Relaxed structures from a DFT study of P on Si's site at the antiphase boundary on (110) in SiC (F-43m)

They can include metastable forms and reference structures, such as a clean host or a free molecule. Learned potentials proposed many of the starting structures, and made any amorphous part.

A guest at one site (C176PSi175, charge +1), relaxed in r2SCAN:
352
Lattice="6.1609 -8.7129 0 6.1609 8.7129 0 0 0 34.0665" pbc="T T T"
Si 4.617 -6.33 0.664
Si 7.701 -6.312 0.663
C 6.16 -5.239 0.678
Si 1.54 -1.976 0.673
Si 4.623 -1.973 0.672
Si 7.701 -1.969 0.663
Si 10.779 -1.973 0.672
C 3.075 -0.877 0.691
C 6.16 -0.883 0.68
C 9.242 -0.883 0.68
Si 4.625 2.383 0.664
Si 7.701 2.382 0.666
C 3.082 3.474 0.678
C 6.161 3.473 0.679
C 9.241 3.473 0.679
C 6.166 7.836 0.691
Si 6.145 -8.511 2.232
Si 3.081 -4.154 2.219
Si 6.17 -4.145 2.203
Si 9.232 -4.145 2.203
C 4.626 -3.07 2.213
C 7.701 -3.059 2.205
Si 3.096 0.202 2.233
Si 6.166 0.204 2.22
Si 9.236 0.204 2.22
C 4.622 1.295 2.205
C 7.701 1.296 2.206
C 10.78 1.295 2.205
Si 6.161 4.559 2.219
C 4.615 5.642 2.213
C 7.701 5.648 2.209
C 1.54 1.333 2.258
Si 4.614 -6.348 3.738
P 7.701 -6.329 3.739
Si 1.54 -1.981 3.74
Si 4.628 -1.978 3.74
Si 7.701 -1.97 3.74
Si 10.774 -1.978 3.74
Si 4.627 2.365 3.738
Si 7.701 2.379 3.739
C 6.212 -5.278 3.773
C 3.081 -0.89 3.777
C 6.161 -0.886 3.775
C 9.241 -0.886 3.775
C 3.03 3.435 3.773
C 6.151 3.47 3.775
C 9.251 3.47 3.775
C 6.16 7.823 3.777
C 4.628 -3.076 5.246
C 1.54 1.334 5.2
C 4.613 5.636 5.246
Si 6.146 -8.505 5.319
Si 3.081 -4.151 5.331
Si 6.172 -4.145 5.345
Si 9.23 -4.145 5.345
C 7.701 -3.063 5.253
Si 3.095 0.208 5.319
Si 6.166 0.208 5.33
Si 9.237 0.208 5.33
C 4.622 1.293 5.253
C 7.701 1.293 5.253
C 10.78 1.293 5.253
Si 6.16 4.562 5.331
C 7.701 5.644 5.251
Si 4.617 -6.34 6.785
Si 7.701 -6.33 6.779
Si 1.54 -1.986 6.777
Si 4.621 -1.983 6.776
Si 7.701 -1.981 6.785
Si 10.781 -1.983 6.776
Si 4.624 2.372 6.785
Si 7.701 2.372 6.783
C 6.16 -5.246 6.908
C 3.073 -0.881 6.896
C 6.16 -0.888 6.906
C 9.242 -0.888 6.906
C 3.081 3.467 6.908
C 6.161 3.468 6.907
C 9.241 3.468 6.907
C 6.168 7.832 6.896
C 6.159 -4.554 8.391
C 3.081 -0.203 8.386
C 6.161 -0.201 8.392
C 9.241 -0.201 8.392
C 3.082 4.159 8.391
C 6.162 4.156 8.392
C 9.24 4.156 8.392
C 6.16 8.51 8.386
Si 4.616 -3.462 8.528
Si 7.701 -3.462 8.531
Si 1.54 0.881 8.52
Si 4.622 0.891 8.529
Si 7.701 0.892 8.529
Si 10.78 0.891 8.529
Si 7.701 5.249 8.528
Si 4.625 5.251 8.528
Si 6.159 -5.657 9.977
C 4.621 -2.383 10.046
C 7.701 -2.382 10.048
Si 3.08 -1.303 9.977
Si 6.161 -1.301 9.979
Si 9.241 -1.301 9.979
C 1.54 1.973 10.033
C 4.621 1.973 10.046
C 7.701 1.973 10.047
C 10.781 1.973 10.046
Si 3.082 3.056 9.977
Si 6.162 3.055 9.979
Si 9.24 3.055 9.979
C 4.62 6.33 10.046
C 7.701 6.33 10.046
Si 6.161 7.41 9.977
C 6.161 -4.562 11.523
C 3.08 -0.204 11.521
C 6.161 -0.204 11.525
C 9.241 -0.205 11.525
C 3.08 4.151 11.523
C 6.161 4.152 11.525
C 9.241 4.152 11.525
C 6.161 8.509 11.521
Si 4.621 -3.475 11.566
Si 7.701 -3.475 11.566
Si 1.54 0.882 11.56
Si 4.621 0.882 11.566
Si 7.701 0.882 11.566
Si 10.781 0.882 11.566
Si 4.621 5.238 11.566
Si 7.701 5.238 11.566
Si 6.161 -5.655 13.081
C 4.621 -2.385 13.093
C 7.701 -2.386 13.094
Si 3.08 -1.298 13.081
Si 6.161 -1.298 13.083
Si 9.241 -1.298 13.082
C 1.54 1.971 13.089
C 4.621 1.971 13.093
C 7.701 1.971 13.094
C 10.782 1.971 13.093
Si 3.081 3.058 13.081
Si 6.161 3.058 13.083
Si 9.241 3.058 13.083
C 4.621 6.327 13.093
C 7.701 6.328 13.093
Si 6.161 7.415 13.081
C 6.161 -4.563 14.621
Si 4.621 -3.474 14.632
Si 7.701 -3.474 14.632
C 3.081 -0.206 14.62
C 6.161 -0.207 14.622
C 9.241 -0.207 14.621
Si 1.54 0.883 14.63
Si 4.621 0.883 14.632
Si 7.701 0.883 14.633
Si 10.782 0.883 14.632
C 3.08 4.15 14.621
C 6.161 4.15 14.621
C 9.241 4.15 14.621
Si 4.621 5.239 14.632
Si 7.701 5.239 14.632
C 6.161 8.506 14.62
Si 6.161 -5.653 16.169
C 4.621 -2.385 16.166
C 7.701 -2.385 16.166
Si 3.081 -1.297 16.168
Si 6.161 -1.297 16.169
Si 9.241 -1.297 16.169
C 1.54 1.971 16.164
C 4.621 1.971 16.166
C 7.701 1.971 16.166
C 10.782 1.971 16.166
Si 3.081 3.059 16.169
Si 6.161 3.06 16.169
Si 9.241 3.06 16.169
C 4.621 6.328 16.166
C 7.701 6.328 16.166
Si 6.161 7.416 16.168
C 6.161 -4.563 17.71
Si 4.621 -3.474 17.706
Si 7.701 -3.474 17.706
C 3.081 -0.206 17.71
C 6.161 -0.206 17.71
C 9.242 -0.206 17.71
Si 1.54 0.883 17.705
Si 4.621 0.883 17.706
Si 7.701 0.883 17.706
Si 10.782 0.883 17.706
C 3.081 4.15 17.71
C 6.161 4.15 17.71
C 9.242 4.15 17.71
Si 4.621 5.239 17.706
Si 7.701 5.239 17.706
C 6.161 8.506 17.71
C 4.621 -2.385 19.238
C 7.701 -2.385 19.238
C 1.54 1.971 19.238
C 4.621 1.971 19.238
C 7.701 1.971 19.238
C 10.782 1.971 19.238
C 4.621 6.328 19.238
C 7.701 6.328 19.238
Si 6.161 -5.654 19.256
Si 3.081 -1.298 19.256
Si 6.161 -1.298 19.256
Si 9.242 -1.298 19.256
Si 3.081 3.059 19.256
Si 6.161 3.059 19.256
Si 9.242 3.059 19.256
Si 6.161 7.415 19.256
C 6.161 -4.561 20.808
Si 4.621 -3.474 20.772
Si 7.701 -3.474 20.772
C 3.081 -0.204 20.808
C 6.161 -0.204 20.808
C 9.242 -0.204 20.808
Si 1.54 0.882 20.772
Si 4.621 0.882 20.772
Si 7.701 0.882 20.772
Si 10.782 0.882 20.772
C 3.081 4.152 20.808
C 6.161 4.152 20.808
C 9.242 4.152 20.808
Si 4.621 5.239 20.772
Si 7.701 5.239 20.772
C 6.161 8.508 20.808
C 4.621 -2.382 22.286
C 7.701 -2.382 22.286
C 1.54 1.974 22.286
C 4.621 1.974 22.286
C 7.701 1.974 22.286
C 10.782 1.974 22.286
C 4.621 6.331 22.286
C 7.701 6.331 22.286
Si 6.161 -5.657 22.36
Si 3.081 -1.301 22.36
Si 6.161 -1.301 22.36
Si 9.242 -1.301 22.36
Si 3.081 3.056 22.36
Si 6.161 3.056 22.36
Si 9.242 3.056 22.36
Si 6.161 7.412 22.36
Si 4.621 -3.464 23.809
Si 7.701 -3.464 23.809
Si 1.54 0.893 23.81
Si 4.621 0.893 23.809
Si 7.701 0.893 23.809
Si 10.782 0.893 23.809
Si 4.621 5.249 23.809
Si 7.701 5.249 23.809
C 6.161 -4.557 23.942
C 3.081 -0.2 23.942
C 6.161 -0.2 23.941
C 9.242 -0.2 23.941
C 3.081 4.156 23.942
C 6.161 4.156 23.942
C 9.242 4.156 23.941
C 6.161 8.513 23.942
C 6.161 -5.243 25.429
C 3.081 -0.887 25.429
C 6.161 -0.887 25.428
C 9.242 -0.887 25.428
C 3.081 3.47 25.429
C 6.161 3.47 25.428
C 9.242 3.47 25.428
C 6.161 7.826 25.429
Si 4.621 -6.337 25.556
Si 7.701 -6.337 25.557
Si 1.541 -1.981 25.556
Si 4.621 -1.981 25.556
Si 7.701 -1.981 25.555
Si 10.782 -1.981 25.556
Si 4.621 2.376 25.556
Si 7.701 2.376 25.555
Si 6.161 -8.499 27.006
Si 3.081 -4.143 27.005
Si 6.161 -4.143 27.005
Si 9.242 -4.143 27.005
Si 3.081 0.214 27.006
Si 6.161 0.213 27.005
Si 9.242 0.213 27.005
Si 6.161 4.57 27.005
C 4.621 -3.062 27.084
C 7.701 -3.062 27.083
C 1.541 1.295 27.086
C 4.621 1.295 27.084
C 7.701 1.295 27.083
C 10.782 1.295 27.084
C 4.621 5.651 27.084
C 7.701 5.652 27.084
Si 4.621 -6.326 28.593
Si 7.701 -6.326 28.595
C 6.161 -5.24 28.563
Si 1.54 -1.969 28.594
Si 4.621 -1.97 28.593
Si 7.701 -1.97 28.592
Si 10.782 -1.97 28.593
C 3.081 -0.883 28.564
C 6.161 -0.883 28.562
C 9.242 -0.883 28.562
Si 4.621 2.387 28.593
Si 7.701 2.387 28.592
C 3.081 3.473 28.563
C 6.161 3.474 28.562
C 9.242 3.474 28.562
C 6.161 7.83 28.564
Si 6.161 -8.503 30.111
Si 3.08 -4.146 30.109
Si 6.161 -4.146 30.108
Si 9.242 -4.146 30.108
C 4.621 -3.059 30.132
C 7.701 -3.059 30.131
Si 3.081 0.21 30.111
Si 6.161 0.21 30.108
Si 9.241 0.21 30.108
C 1.54 1.298 30.137
C 4.621 1.298 30.131
C 7.701 1.297 30.131
C 10.782 1.298 30.131
Si 6.161 4.566 30.109
C 4.621 5.654 30.132
C 7.701 5.654 30.132
Si 4.62 -6.328 31.659
Si 7.701 -6.326 31.664
C 6.16 -5.238 31.66
Si 1.54 -1.971 31.661
Si 4.62 -1.97 31.66
Si 7.701 -1.97 31.657
Si 10.782 -1.97 31.66
C 3.08 -0.881 31.662
C 6.161 -0.882 31.658
C 9.242 -0.882 31.658
Si 4.622 2.385 31.659
Si 7.701 2.385 31.659
C 3.081 3.475 31.66
C 6.161 3.475 31.659
C 9.241 3.475 31.659
C 6.162 7.832 31.662
Si 6.159 -8.505 33.2
Si 3.079 -4.149 33.197
Si 6.159 -4.144 33.192
Si 9.243 -4.144 33.192
C 4.618 -3.057 33.205
C 7.701 -3.059 33.201
Si 3.083 0.208 33.2
Si 6.162 0.207 33.195
Si 9.241 0.207 33.195
C 1.54 1.295 33.219
C 4.621 1.296 33.203
C 7.701 1.296 33.202
C 10.782 1.296 33.203
Si 6.162 4.564 33.197
C 4.623 5.656 33.205
C 7.701 5.655 33.205

A guest at one site (C176PSi175, charge +1), relaxed in r2SCAN:
352
Lattice="6.1609 -8.7129 0 6.1609 8.7129 0 0 0 34.0665" pbc="T T T"
Si 4.631 -6.328 0.655
Si 7.691 -6.328 0.655
C 6.161 -5.239 0.679
Si 1.556 -1.979 0.681
Si 4.625 -1.976 0.669
Si 7.696 -1.976 0.669
Si 10.765 -1.979 0.681
C 3.082 -0.884 0.678
C 6.161 -0.883 0.679
C 9.24 -0.884 0.678
Si 4.62 2.378 0.668
Si 7.702 2.378 0.668
C 3.074 3.461 0.686
C 6.161 3.468 0.681
C 9.248 3.461 0.686
C 6.161 7.864 0.731
P 6.161 -8.506 2.22
Si 3.087 -4.156 2.222
Si 9.234 -4.156 2.222
Si 6.161 -4.146 2.222
C 4.621 -3.062 2.206
C 7.701 -3.062 2.206
Si 3.087 0.188 2.223
Si 6.161 0.202 2.223
Si 9.235 0.188 2.223
C 1.488 1.259 2.206
C 4.611 1.294 2.206
C 7.711 1.294 2.206
C 10.833 1.258 2.206
Si 6.161 4.554 2.222
C 4.619 5.645 2.205
C 7.703 5.645 2.205
Si 1.556 -1.978 3.727
Si 4.625 -1.975 3.742
Si 7.696 -1.975 3.742
Si 10.766 -1.978 3.727
Si 4.62 2.379 3.743
Si 7.701 2.379 3.743
C 6.161 7.862 3.716
Si 4.631 -6.326 3.757
Si 7.691 -6.326 3.756
C 6.161 -5.24 3.775
C 3.082 -0.886 3.775
C 6.161 -0.885 3.775
C 9.24 -0.886 3.775
C 3.075 3.461 3.768
C 6.161 3.467 3.773
C 9.247 3.461 3.768
C 4.627 5.658 5.24
C 7.695 5.657 5.24
Si 6.161 -8.486 5.334
Si 3.082 -4.144 5.327
Si 6.161 -4.142 5.336
Si 9.24 -4.144 5.327
C 4.62 -3.063 5.251
C 7.701 -3.063 5.251
Si 3.084 0.21 5.335
Si 6.161 0.21 5.333
Si 9.237 0.21 5.335
C 1.541 1.292 5.253
C 4.621 1.292 5.253
C 7.701 1.292 5.253
C 10.781 1.291 5.253
Si 6.161 4.566 5.326
Si 4.618 -6.334 6.785
Si 7.704 -6.334 6.785
Si 1.542 -1.984 6.779
Si 4.621 -1.983 6.783
Si 7.701 -1.983 6.783
Si 10.78 -1.984 6.779
Si 4.622 2.375 6.782
Si 7.7 2.375 6.782
C 6.161 -5.243 6.907
C 3.08 -0.888 6.906
C 6.161 -0.888 6.907
C 9.242 -0.888 6.906
C 3.084 3.473 6.903
C 6.161 3.472 6.904
C 9.238 3.473 6.903
C 6.161 7.82 6.892
C 6.161 -4.556 8.393
C 3.081 -0.2 8.392
C 6.161 -0.2 8.393
C 9.241 -0.2 8.392
C 3.081 4.157 8.391
C 6.161 4.156 8.391
C 9.241 4.157 8.391
C 6.161 8.515 8.381
Si 4.621 -3.464 8.529
Si 7.701 -3.464 8.529
Si 1.543 0.893 8.527
Si 4.621 0.893 8.529
Si 7.7 0.893 8.529
Si 10.779 0.893 8.527
Si 4.621 5.248 8.527
Si 7.701 5.248 8.528
Si 6.161 -5.657 9.979
C 4.621 -2.382 10.048
C 7.701 -2.382 10.048
Si 3.081 -1.3 9.979
Si 6.161 -1.3 9.979
Si 9.241 -1.3 9.979
C 1.54 1.974 10.046
C 4.621 1.974 10.047
C 7.701 1.974 10.047
C 10.782 1.974 10.046
Si 3.081 3.056 9.978
Si 6.161 3.056 9.978
Si 9.241 3.056 9.978
C 4.621 6.331 10.045
C 7.701 6.331 10.045
Si 6.161 7.412 9.974
C 6.161 -4.561 11.525
C 3.08 -0.204 11.525
C 6.161 -0.204 11.525
C 9.241 -0.204 11.525
C 3.08 4.153 11.524
C 6.161 4.153 11.524
C 9.241 4.153 11.524
C 6.161 8.509 11.522
Si 4.621 -3.474 11.566
Si 7.701 -3.474 11.566
Si 1.54 0.883 11.565
Si 4.621 0.883 11.566
Si 7.701 0.883 11.566
Si 10.781 0.882 11.565
Si 4.621 5.239 11.565
Si 7.701 5.239 11.565
Si 6.161 -5.654 13.082
C 4.621 -2.385 13.095
C 7.701 -2.385 13.095
Si 3.081 -1.297 13.082
Si 6.161 -1.297 13.082
Si 9.241 -1.297 13.082
C 1.54 1.972 13.094
C 4.621 1.972 13.094
C 7.701 1.972 13.094
C 10.782 1.971 13.094
Si 3.081 3.059 13.082
Si 6.161 3.059 13.082
Si 9.241 3.059 13.082
C 4.621 6.328 13.093
C 7.701 6.328 13.093
Si 6.161 7.415 13.08
C 6.161 -4.562 14.622
Si 4.621 -3.473 14.632
Si 7.701 -3.473 14.632
C 3.08 -0.206 14.622
C 6.161 -0.206 14.622
C 9.241 -0.206 14.622
Si 1.54 0.883 14.632
Si 4.621 0.883 14.632
Si 7.701 0.883 14.632
Si 10.782 0.883 14.632
C 3.08 4.151 14.622
C 6.161 4.151 14.622
C 9.241 4.151 14.622
Si 4.621 5.24 14.632
Si 7.701 5.24 14.632
C 6.161 8.507 14.621
Si 6.161 -5.653 16.169
C 4.621 -2.385 16.167
C 7.701 -2.385 16.167
Si 3.081 -1.296 16.169
Si 6.161 -1.296 16.169
Si 9.241 -1.296 16.169
C 1.54 1.972 16.166
C 4.621 1.972 16.167
C 7.701 1.972 16.167
C 10.782 1.972 16.166
Si 3.08 3.06 16.169
Si 6.161 3.06 16.169
Si 9.241 3.06 16.169
C 4.621 6.328 16.166
C 7.701 6.328 16.166
Si 6.161 7.416 16.168
C 6.161 -4.562 17.711
Si 4.621 -3.473 17.705
Si 7.701 -3.473 17.705
C 3.08 -0.206 17.711
C 6.161 -0.206 17.711
C 9.241 -0.206 17.711
Si 1.54 0.883 17.705
Si 4.621 0.883 17.705
Si 7.701 0.883 17.705
Si 10.782 0.883 17.705
C 3.08 4.15 17.711
C 6.161 4.151 17.711
C 9.241 4.15 17.711
Si 4.621 5.24 17.705
Si 7.701 5.24 17.705
C 6.161 8.507 17.711
C 4.621 -2.385 19.239
C 7.701 -2.385 19.239
C 1.54 1.972 19.239
C 4.621 1.972 19.239
C 7.701 1.972 19.239
C 10.782 1.971 19.239
C 4.621 6.328 19.239
C 7.701 6.328 19.239
Si 6.161 -5.654 19.256
Si 3.08 -1.297 19.256
Si 6.161 -1.297 19.256
Si 9.241 -1.297 19.256
Si 3.081 3.059 19.256
Si 6.161 3.059 19.256
Si 9.241 3.059 19.256
Si 6.161 7.415 19.256
C 6.161 -4.561 20.809
Si 4.621 -3.474 20.772
Si 7.701 -3.474 20.772
C 3.08 -0.204 20.809
C 6.161 -0.204 20.808
C 9.241 -0.204 20.809
Si 1.54 0.883 20.772
Si 4.621 0.883 20.772
Si 7.701 0.883 20.772
Si 10.782 0.883 20.772
C 3.08 4.152 20.809
C 6.161 4.152 20.809
C 9.241 4.152 20.809
Si 4.621 5.239 20.772
Si 7.701 5.239 20.772
C 6.161 8.509 20.809
C 4.621 -2.382 22.287
C 7.701 -2.382 22.287
C 1.54 1.974 22.287
C 4.621 1.974 22.287
C 7.701 1.974 22.287
C 10.782 1.974 22.287
C 4.621 6.331 22.287
C 7.701 6.331 22.287
Si 6.161 -5.657 22.359
Si 3.081 -1.301 22.359
Si 6.161 -1.301 22.359
Si 9.241 -1.301 22.359
Si 3.08 3.056 22.359
Si 6.161 3.056 22.359
Si 9.241 3.056 22.359
Si 6.161 7.412 22.36
Si 4.621 -3.464 23.809
Si 7.701 -3.464 23.809
Si 1.54 0.893 23.809
Si 4.621 0.893 23.809
Si 7.701 0.893 23.809
Si 10.781 0.893 23.809
Si 4.621 5.249 23.809
Si 7.701 5.249 23.809
C 6.161 -4.556 23.942
C 3.081 -0.2 23.942
C 6.161 -0.2 23.942
C 9.241 -0.2 23.942
C 3.08 4.157 23.942
C 6.161 4.157 23.942
C 9.241 4.157 23.942
C 6.161 8.513 23.943
C 6.161 -5.243 25.428
C 3.08 -0.887 25.429
C 6.161 -0.887 25.428
C 9.241 -0.887 25.429
C 3.081 3.47 25.429
C 6.161 3.47 25.429
C 9.241 3.47 25.429
C 6.161 7.826 25.431
Si 4.621 -6.337 25.555
Si 7.701 -6.337 25.555
Si 1.54 -1.981 25.556
Si 4.621 -1.981 25.555
Si 7.701 -1.981 25.555
Si 10.782 -1.981 25.556
Si 4.621 2.376 25.555
Si 7.701 2.376 25.555
Si 6.161 -8.499 27.007
Si 3.08 -4.143 27.005
Si 6.161 -4.143 27.004
Si 9.241 -4.143 27.005
Si 3.081 0.213 27.004
Si 6.161 0.213 27.004
Si 9.241 0.213 27.004
Si 6.161 4.57 27.005
C 4.621 -3.062 27.084
C 7.701 -3.062 27.084
C 1.54 1.294 27.085
C 4.621 1.295 27.084
C 7.701 1.295 27.084
C 10.781 1.294 27.085
C 4.621 5.651 27.086
C 7.701 5.651 27.086
Si 4.62 -6.326 28.592
Si 7.701 -6.326 28.592
C 6.161 -5.24 28.562
Si 1.541 -1.97 28.594
Si 4.621 -1.97 28.591
Si 7.701 -1.97 28.591
Si 10.781 -1.97 28.594
C 3.081 -0.883 28.562
C 6.161 -0.883 28.562
C 9.241 -0.883 28.562
Si 4.621 2.386 28.592
Si 7.701 2.386 28.592
C 3.081 3.473 28.563
C 6.161 3.474 28.563
C 9.241 3.473 28.563
C 6.161 7.83 28.568
Si 6.161 -8.502 30.113
Si 3.08 -4.146 30.109
Si 6.161 -4.146 30.106
Si 9.242 -4.146 30.108
C 4.62 -3.06 30.13
C 7.701 -3.06 30.131
Si 3.082 0.209 30.108
Si 6.161 0.209 30.108
Si 9.24 0.209 30.108
C 1.541 1.297 30.133
C 4.621 1.297 30.131
C 7.701 1.297 30.131
C 10.781 1.297 30.133
Si 6.161 4.566 30.11
C 4.621 5.654 30.135
C 7.7 5.654 30.135
Si 4.619 -6.325 31.656
Si 7.703 -6.325 31.656
C 6.161 -5.239 31.658
Si 1.543 -1.973 31.662
Si 4.621 -1.973 31.658
Si 7.7 -1.973 31.658
Si 10.779 -1.973 31.662
C 3.08 -0.883 31.659
C 6.161 -0.884 31.658
C 9.241 -0.883 31.659
Si 4.622 2.384 31.659
Si 7.7 2.384 31.659
C 3.083 3.476 31.661
C 6.161 3.475 31.661
C 9.239 3.476 31.661
C 6.161 7.828 31.675
Si 6.161 -8.489 33.192
Si 3.083 -4.151 33.201
Si 9.239 -4.151 33.201
Si 6.161 -4.147 33.193
C 4.62 -3.061 33.202
C 7.702 -3.061 33.202
Si 3.084 0.206 33.193
Si 6.161 0.205 33.195
Si 9.237 0.206 33.193
C 1.541 1.295 33.201
C 4.621 1.295 33.201
C 7.701 1.295 33.201
C 10.781 1.295 33.201
Si 6.161 4.56 33.201
C 4.626 5.657 33.212
C 7.696 5.657 33.212
